Relaxed structures from a DFT study of the C11b MoSi2(110) / C54 TiSi2(001) junction

They can include metastable forms and reference structures, such as a clean host or a free molecule. Learned potentials proposed many of the starting structures, and made any amorphous part.

The stack (5 Mo, 20 Si and 5 Ti atoms), relaxed in r2SCAN under constraints:
30
Lattice="4.6374 0 0 2.3027 4.0253 0 0 0 33" pbc="T T F"
Si 1.136 0.659 6.5
Mo 3.47 2.013 6.5
Si 5.804 3.366 6.5
Mo 0 0 8.745
Si 2.334 1.354 8.745
Si 4.606 2.672 8.745
Si 1.136 0.658 10.983
Mo 3.47 2.013 10.987
Si 5.804 3.367 10.983
Mo 0 0 13.238
Si 2.331 1.355 13.229
Si 4.61 2.671 13.229
Si 1.138 0.707 15.442
Mo 3.47 2.012 15.45
Si 5.802 3.317 15.442
Si 4.701 1.362 17.594
Si 2.24 2.663 17.593
Ti 4.622 4.025 17.598
Si 2.357 1.359 19.749
Si 4.584 2.665 19.749
Ti 2.303 4.025 19.742
Si 3.439 0.65 21.883
Ti 1.152 2.013 21.891
Si 3.502 3.375 21.883
Si 1.126 0.653 24.042
Ti 3.47 2.013 24.042
Si 5.814 3.372 24.042
Ti 2.319 0 26.187
Si 4.662 1.36 26.187
Si 2.278 2.666 26.187

The stack (5 Mo, 20 Si and 5 Ti atoms), relaxed in r2SCAN under constraints:
30
Lattice="4.6374 0 0 2.3027 4.0253 0 0 0 33" pbc="T T F"
Si 1.136 0.659 6.5
Mo 3.47 2.013 6.5
Si 5.804 3.366 6.5
Mo 0 0 8.745
Si 2.334 1.354 8.745
Si 4.606 2.672 8.745
Si 1.136 0.657 10.982
Mo 3.47 2.011 10.985
Si 5.805 3.366 10.982
Si 2.331 1.35 13.228
Si 4.61 2.67 13.228
Mo 2.303 4.023 13.235
Si 1.193 0.634 15.438
Mo 3.471 2.009 15.448
Si 5.748 3.384 15.438
Si 3.544 0.638 17.617
Ti 1.151 2.009 17.587
Si 3.396 3.379 17.617
Si 4.637 1.295 19.787
Si 2.304 2.721 19.787
Ti 4.622 4.021 19.778
Si 1.114 0.663 21.949
Si 5.827 3.354 21.949
Ti 3.471 2.008 21.954
Si 3.447 0.649 24.127
Ti 1.153 2.008 24.127
Si 3.497 3.367 24.127
Si 2.345 1.355 26.271
Si 4.598 2.661 26.271
Ti 2.304 4.021 26.271

The stack (5 Mo, 20 Si and 5 Ti atoms), relaxed in r2SCAN under constraints:
30
Lattice="4.6374 0 0 2.3027 4.0253 0 0 0 33" pbc="T T F"
Si 1.136 0.659 6.5
Mo 3.47 2.013 6.5
Si 5.804 3.366 6.5
Mo 0 0 8.745
Si 2.334 1.354 8.745
Si 4.606 2.672 8.745
Si 1.134 0.659 10.985
Mo 3.469 2.012 10.987
Si 5.804 3.366 10.984
Mo 4.636 0 13.239
Si 2.332 1.353 13.231
Si 4.607 2.672 13.231
Si 1.147 0.723 15.443
Si 5.79 3.304 15.443
Mo 3.469 2.013 15.451
Ti 2.316 0 17.582
Si 4.641 1.263 17.604
Si 2.295 2.763 17.604
Si 3.448 0.723 19.771
Ti 5.787 2.012 19.766
Si 3.488 3.302 19.771
Si 2.354 1.341 21.925
Si 4.58 2.681 21.926
Ti 6.937 4.024 21.924
Si 4.66 1.357 24.104
Si 2.275 2.664 24.104
Ti 4.619 4.023 24.104
Si 1.124 0.651 26.249
Ti 3.467 2.011 26.249
Si 5.811 3.37 26.249

The stack (5 Mo, 20 Si and 5 Ti atoms), relaxed in r2SCAN under constraints:
30
Lattice="4.6374 0 0 2.3027 4.0253 0 0 0 33" pbc="T T F"
Si 1.136 0.659 6.5
Mo 3.47 2.013 6.5
Si 5.804 3.366 6.5
Mo 0 0 8.745
Si 2.334 1.354 8.745
Si 4.606 2.672 8.745
Si 1.137 0.659 10.985
Mo 3.469 2.012 10.983
Si 5.802 3.365 10.986
Si 2.326 1.35 13.232
Si 4.61 2.674 13.232
Mo 6.938 4.024 13.223
Si 1.147 0.661 15.476
Mo 3.466 2.011 15.473
Si 5.786 3.361 15.476
Si 2.26 1.397 17.677
Si 4.675 2.625 17.677
Ti 6.937 4.024 17.722
Ti 4.619 4.024 19.837
Si 4.652 1.375 19.854
Si 2.283 2.648 19.854
Si 1.117 0.648 21.994
Ti 3.468 2.011 22.009
Si 5.819 3.374 21.994
Si 3.443 0.652 24.158
Ti 5.787 2.011 24.158
Si 3.493 3.371 24.158
Si 2.342 1.358 26.303
Si 4.594 2.665 26.303
Ti 6.938 4.024 26.303

One of the parted halves (5 Mo and 10 Si atoms), relaxed in r2SCAN with the first 6 atoms held:
15
Lattice="4.6374 0 0 2.3027 4.0253 0 0 0 33" pbc="T T F"
Si 1.136 0.659 6.5
Mo 3.47 2.013 6.5
Si 5.804 3.366 6.5
Mo 0 0 8.745
Si 2.334 1.354 8.745
Si 4.606 2.672 8.745
Si 1.144 0.66 10.99
Mo 3.47 2.01 10.977
Si 5.795 3.359 10.991
Mo 2.302 4.02 13.206
Si 2.337 1.35 13.256
Si 4.604 2.664 13.255
Mo 3.469 2.007 15.372
Si 1.116 0.643 15.464
Si 5.822 3.373 15.463

One of the parted halves (10 Si and 5 Ti atoms), relaxed in r2SCAN with the first 6 atoms held:
15
Lattice="4.6374 0 0 2.3027 4.0253 0 0 0 33" pbc="T T F"
Si 3.447 0.649 24.127
Ti 1.153 2.008 24.127
Si 3.497 3.367 24.127
Si 2.345 1.355 26.271
Si 4.598 2.661 26.271
Ti 2.304 4.021 26.271
Ti 2.311 4.021 17.631
Si 2.344 1.36 17.667
Si 4.612 2.656 17.667
Si 4.678 1.364 19.818
Si 2.274 2.652 19.817
Ti 4.628 4.021 19.818
Si 1.123 0.643 21.972
Ti 3.474 2.007 21.971
Si 5.826 3.372 21.972
